Relaxed surfaces of YBiS3 (Pnma)

Miller indices refer to the conventional cell with roughly a = 10.9 Å, b = 4.0 Å, c = 11.0 Å. A slab's termination, or an adsorbate's site, needn't be the most stable one. Unless it was free, the lattice is the bulk crystal's, which may come from another functional.

A (001) slab (4 Bi, 12 S and 4 Y atoms), relaxed in r2SCAN+rVV10:
20
Lattice="3.9811 0 0 0 10.8577 0 0 0 25.3093" pbc="T T F"
S 0.995 0.507 7.596
Bi 0.995 3.412 7.903
S 0.995 5.83 8.903
Y 2.986 0.111 9.253
S 2.986 2.919 9.508
S 2.986 8.458 10.371
Y 2.986 5.551 10.767
S 0.995 0.558 11.261
S 0.995 4.119 12.08
Bi 0.995 8.94 12.23
Bi 2.986 1.917 13.079
S 2.986 6.738 13.229
S 2.986 10.3 14.048
Y 0.995 5.307 14.542
S 0.995 2.399 14.938
S 0.995 7.939 15.802
Y 0.995 10.747 16.056
S 2.986 5.027 16.406
Bi 2.986 7.446 17.406
S 2.986 10.351 17.713

A (001) slab with H added as an adsorbate (8 Bi, 1 H, 24 S and 8 Y atoms, net moment 0.3 μB), relaxed in r2SCAN+rVV10 with the first 20 atoms held:
41
Lattice="7.9622 0 0 0 10.8577 0 0 0 25.3093" pbc="T T F"
S 0.995 0.507 6.346
S 4.976 0.507 6.346
Bi 0.995 3.412 6.653
Bi 4.976 3.412 6.653
S 0.995 5.83 7.653
S 4.976 5.83 7.653
Y 2.986 0.111 8.003
Y 6.967 0.111 8.003
S 2.986 2.919 8.258
S 6.967 2.919 8.258
S 2.986 8.458 9.121
S 6.967 8.458 9.121
Y 2.986 5.551 9.517
Y 6.967 5.551 9.517
S 0.995 0.558 10.011
S 4.976 0.558 10.011
S 0.995 4.119 10.83
S 4.976 4.119 10.83
Bi 0.995 8.94 10.98
Bi 4.976 8.94 10.98
Bi 2.942 1.916 11.808
Bi 6.918 1.948 11.761
S 2.985 6.711 12.02
S 6.962 6.753 12.01
S 2.975 10.302 12.815
S 6.954 10.318 12.775
Y 0.953 5.305 13.264
Y 5.009 5.305 13.269
S 0.983 2.411 13.671
S 4.961 2.406 13.671
S 4.912 7.945 14.683
S 1.041 7.955 14.654
Y 0.926 10.759 14.75
Y 5.025 10.749 14.754
S 6.965 4.973 15.155
S 2.979 5.089 15.178
H 2.967 3.858 15.716
Bi 6.971 7.396 16.147
Bi 2.957 8.006 16.379
S 6.959 10.454 16.454
S 2.972 10.597 16.522

A (001) slab (8 Bi, 24 S and 8 Y atoms), relaxed in r2SCAN+rVV10 with the first 20 atoms held:
40
Lattice="7.9622 0 0 0 10.8577 0 0 0 25.3093" pbc="T T F"
S 0.995 0.507 6.346
S 4.976 0.507 6.346
Bi 0.995 3.412 6.653
Bi 4.976 3.412 6.653
S 0.995 5.83 7.653
S 4.976 5.83 7.653
Y 2.986 0.111 8.003
Y 6.967 0.111 8.003
S 2.986 2.919 8.258
S 6.967 2.919 8.258
S 2.986 8.458 9.121
S 6.967 8.458 9.121
Y 2.986 5.551 9.517
Y 6.967 5.551 9.517
S 0.995 0.558 10.011
S 4.976 0.558 10.011
S 0.995 4.119 10.83
S 4.976 4.119 10.83
Bi 0.995 8.94 10.98
Bi 4.976 8.94 10.98
Bi 2.984 1.92 11.826
Bi 6.965 1.916 11.827
S 2.985 6.738 11.98
S 6.967 6.738 11.979
S 2.986 10.302 12.798
S 6.967 10.299 12.798
Y 0.994 5.307 13.293
Y 4.976 5.308 13.293
S 0.994 2.398 13.684
S 4.977 2.398 13.684
S 0.994 7.94 14.556
S 4.978 7.941 14.554
Y 0.994 10.747 14.808
Y 4.978 10.747 14.808
S 2.986 5.028 15.155
S 6.966 5.03 15.162
Bi 2.987 7.449 16.157
Bi 6.967 7.449 16.159
S 2.986 10.349 16.463
S 6.967 10.359 16.465

A (001) slab (8 Bi, 24 S and 8 Y atoms), relaxed in HSE06+D4 with the first 20 atoms held:
40
Lattice="7.9622 0 0 0 10.8577 0 0 0 25.3093" pbc="T T F"
S 0.995 0.507 6.346
S 4.976 0.507 6.346
Bi 0.995 3.412 6.653
Bi 4.976 3.412 6.653
S 0.995 5.83 7.653
S 4.976 5.83 7.653
Y 2.986 0.111 8.003
Y 6.967 0.111 8.003
S 2.986 2.919 8.258
S 6.967 2.919 8.258
S 2.986 8.458 9.121
S 6.967 8.458 9.121
Y 2.986 5.551 9.517
Y 6.967 5.551 9.517
S 0.995 0.558 10.011
S 4.976 0.558 10.011
S 0.995 4.119 10.83
S 4.976 4.119 10.83
Bi 0.995 8.94 10.98
Bi 4.976 8.94 10.98
Bi 2.986 1.917 11.788
Bi 6.967 1.917 11.788
S 2.986 6.749 11.946
S 6.967 6.749 11.946
S 2.986 10.311 12.743
S 6.967 10.311 12.743
Y 0.995 5.318 13.242
Y 4.976 5.318 13.242
S 0.995 2.388 13.625
S 4.976 2.388 13.625
S 0.995 7.951 14.467
S 4.976 7.951 14.467
Y 0.995 10.753 14.732
Y 4.976 10.753 14.732
S 2.986 5.047 15.084
S 6.967 5.047 15.084
Bi 2.986 7.467 16.052
Bi 6.967 7.467 16.052
S 2.986 10.334 16.367
S 6.967 10.334 16.367

A (001) slab with H added as an adsorbate (8 Bi, 1 H, 24 S and 8 Y atoms, net moment 1 μB), relaxed in HSE06+D4 with the first 20 atoms held:
41
Lattice="7.9622 0 0 0 10.8577 0 0 0 25.3093" pbc="T T F"
S 0.995 0.507 6.346
S 4.976 0.507 6.346
Bi 0.995 3.412 6.653
Bi 4.976 3.412 6.653
S 0.995 5.83 7.653
S 4.976 5.83 7.653
Y 2.986 0.111 8.003
Y 6.967 0.111 8.003
S 2.986 2.919 8.258
S 6.967 2.919 8.258
S 2.986 8.458 9.121
S 6.967 8.458 9.121
Y 2.986 5.551 9.517
Y 6.967 5.551 9.517
S 0.995 0.558 10.011
S 4.976 0.558 10.011
S 0.995 4.119 10.83
S 4.976 4.119 10.83
Bi 0.995 8.94 10.98
Bi 4.976 8.94 10.98
Bi 6.965 1.954 11.695
Bi 2.984 1.925 11.751
S 2.985 6.711 12.005
S 6.967 6.758 11.987
S 6.967 10.338 12.72
S 2.986 10.324 12.763
Y 0.954 5.307 13.213
Y 5.016 5.307 13.213
S 0.992 2.407 13.602
S 4.979 2.407 13.603
S 1.05 7.97 14.567
S 4.923 7.97 14.565
Y 0.935 10.776 14.666
Y 5.037 10.776 14.665
S 6.966 5.018 15.103
S 2.986 5.112 15.101
H 2.986 3.917 15.708
Bi 6.967 7.439 16.047
Bi 2.987 8.005 16.258
S 6.967 10.433 16.358
S 2.986 10.574 16.421
